Relaxed structures: Fm-3m ThSe(100) on Pnma PtSi(100)

6 cells of ThSe(100) on 5 of PtSi(100), with [001] along [001]; the film is strained by +1.4% and +0.1% in the plane and −0.1% along its normal. The learned potential PET-MAD placed the film on the substrate, for up to three pairs of terminations. DFT then relaxed up to 6 Å on each side of the interface, with the rest of the substrate held and the rest of the film rigid, and the same atoms of each slab alone.

The interface (50 Pt, 24 Se, 50 Si and 24 Th atoms), relaxed in r2SCAN+rVV10:
148
Lattice="0 5.9317 0 -18.0307 0 0 0 0 38.4" pbc="T T F"
Si -17.138 0.511 6.796
Si -13.532 0.511 6.796
Si -9.926 0.511 6.796
Si -6.319 0.511 6.796
Si -2.713 0.511 6.796
Pt -15.335 1.81 7.612
Pt -11.729 1.81 7.612
Pt -8.123 1.81 7.612
Pt -4.517 1.81 7.612
Pt -0.911 1.81 7.612
Pt -17.136 4.213 7.719
Pt -13.53 4.213 7.719
Pt -9.924 4.213 7.719
Pt -6.318 4.213 7.719
Pt -2.712 4.213 7.719
Si -15.331 5.472 8.56
Si -11.725 5.472 8.56
Si -8.119 5.472 8.56
Si -4.513 5.472 8.56
Si -0.907 5.472 8.56
Si -17.134 2.467 9.393
Si -13.527 2.467 9.393
Si -9.921 2.467 9.393
Si -6.315 2.467 9.393
Si -2.709 2.467 9.393
Pt -15.332 1.109 10.449
Pt -11.726 1.109 10.449
Pt -8.12 1.109 10.449
Pt -4.513 1.109 10.449
Pt -0.907 1.109 10.449
Pt -17.136 4.755 10.538
Pt -13.53 4.755 10.538
Pt -9.924 4.755 10.538
Pt -6.318 4.755 10.538
Pt -2.712 4.755 10.538
Si -15.331 3.408 11.413
Si -11.725 3.408 11.413
Si -8.119 3.408 11.413
Si -4.513 3.408 11.413
Si -0.907 3.408 11.413
Si -17.129 0.491 12.279
Si -13.523 0.491 12.279
Si -9.917 0.491 12.279
Si -6.311 0.491 12.279
Si -2.705 0.491 12.279
Pt -15.326 1.819 13.245
Pt -11.72 1.819 13.245
Pt -8.114 1.819 13.245
Pt -4.508 1.819 13.245
Pt -0.901 1.819 13.245
Pt -17.129 4.113 13.302
Pt -13.523 4.113 13.302
Pt -9.917 4.113 13.302
Pt -6.311 4.113 13.302
Pt -2.705 4.113 13.302
Si -15.326 5.441 14.269
Si -11.72 5.441 14.269
Si -8.114 5.441 14.269
Si -4.508 5.441 14.269
Si -0.901 5.441 14.269
Si -17.13 2.477 15.068
Si -13.498 2.489 15.074
Si -9.907 2.512 15.105
Si -6.324 2.512 15.105
Si -2.732 2.489 15.074
Pt -15.309 1.172 16.018
Pt -11.706 1.187 16.048
Pt -8.115 1.2 16.034
Pt -4.524 1.187 16.047
Pt -0.922 1.172 16.019
Pt -17.131 4.791 15.991
Pt -13.503 4.809 16.025
Pt -2.727 4.809 16.025
Pt -9.896 4.821 16.092
Pt -6.335 4.821 16.092
Si -15.269 3.416 17.064
Si -0.961 3.416 17.064
Si -11.714 3.463 17.089
Si -4.516 3.463 17.089
Si -8.116 3.449 17.175
Si -17.131 0.49 17.815
Si -13.545 0.483 17.887
Si -2.686 0.483 17.887
Si -9.899 0.523 17.971
Si -6.332 0.523 17.97
Pt -17.131 3.965 18.652
Pt -13.54 4.125 18.844
Pt -2.691 4.125 18.843
Pt -15.353 1.707 18.892
Pt -8.115 1.75 18.942
Pt -0.878 1.707 18.893
Pt -11.766 1.821 18.914
Pt -4.466 1.82 18.913
Pt -9.949 4.118 18.896
Pt -6.283 4.117 18.894
Si -15.479 5.3 19.608
Si -0.752 5.3 19.608
Si -11.759 5.502 19.661
Si -4.473 5.5 19.659
Si -8.115 5.397 19.852
Th -17.132 3.369 21.434
Th -13.856 0.538 21.467
Th -2.377 0.541 21.463
Th -11.009 3.341 21.472
Th -5.229 3.342 21.472
Se -17.131 0.495 22.474
Se -11.04 0.47 22.527
Se -5.192 0.469 22.527
Se -8.118 3.396 22.49
Se -14.065 3.453 22.45
Se -2.17 3.454 22.451
Th -8.116 0.465 22.599
Se -14.107 0.444 25.336
Se -2.129 0.44 25.338
Th -17.134 0.439 25.381
Th -11.046 0.419 25.418
Th -5.191 0.415 25.417
Se -17.13 3.404 25.365
Th -14.133 3.409 25.407
Se -11.127 3.385 25.388
Th -8.114 3.363 25.407
Se -5.103 3.381 25.389
Th -2.096 3.405 25.407
Se -8.118 0.39 25.605
Se -17.132 0.378 28.272
Se -11.122 0.378 28.272
Se -5.112 0.378 28.272
Se -14.127 3.343 28.272
Se -8.117 3.343 28.272
Se -2.106 3.343 28.272
Th -14.126 0.377 28.613
Th -8.116 0.377 28.613
Th -2.106 0.377 28.613
Th -17.131 3.343 28.613
Th -11.121 3.343 28.613
Th -5.111 3.343 28.613
Th -17.128 0.317 31.111
Th -11.118 0.317 31.111
Th -5.108 0.317 31.111
Th -14.123 3.283 31.111
Th -8.113 3.283 31.111
Th -2.103 3.283 31.111
Se -14.125 0.317 31.698
Se -8.115 0.317 31.698
Se -2.105 0.317 31.698
Se -17.13 3.283 31.698
Se -11.12 3.283 31.698
Se -5.11 3.283 31.698

The strained slab of Fm-3m ThSe(100) alone (24 Se and 24 Th atoms), relaxed in r2SCAN+rVV10:
48
Lattice="0 5.9317 0 -18.0307 0 0 0 0 23.04" pbc="T T F"
Se -17.137 0.648 6.755
Se -11.127 0.648 6.755
Se -5.117 0.648 6.755
Se -14.132 3.614 6.755
Se -8.122 3.614 6.755
Se -2.112 3.614 6.755
Th -14.132 0.648 7.374
Th -8.122 0.648 7.374
Th -2.112 0.648 7.374
Th -17.137 3.614 7.374
Th -11.127 3.614 7.374
Th -5.117 3.614 7.374
Th -17.138 0.652 9.872
Th -11.128 0.652 9.872
Th -5.118 0.652 9.872
Th -14.133 3.617 9.872
Th -8.123 3.617 9.872
Th -2.113 3.617 9.872
Se -14.133 0.652 10.269
Se -8.123 0.652 10.269
Se -2.113 0.652 10.269
Se -17.138 3.618 10.269
Se -11.128 3.618 10.269
Se -5.118 3.618 10.269
Se -17.139 0.647 12.903
Se -11.129 0.647 12.903
Se -5.119 0.647 12.903
Se -14.134 3.613 12.903
Se -8.124 3.613 12.903
Se -2.114 3.613 12.903
Th -14.133 0.646 13.245
Th -8.123 0.646 13.245
Th -2.113 0.646 13.245
Th -17.138 3.612 13.245
Th -11.128 3.612 13.245
Th -5.118 3.612 13.245
Th -17.135 0.586 15.742
Th -11.125 0.586 15.742
Th -5.115 0.586 15.742
Th -14.13 3.552 15.742
Th -8.12 3.552 15.742
Th -2.11 3.552 15.742
Se -14.132 0.586 16.329
Se -8.122 0.586 16.329
Se -2.112 0.586 16.329
Se -17.137 3.552 16.329
Se -11.127 3.552 16.329
Se -5.117 3.552 16.329
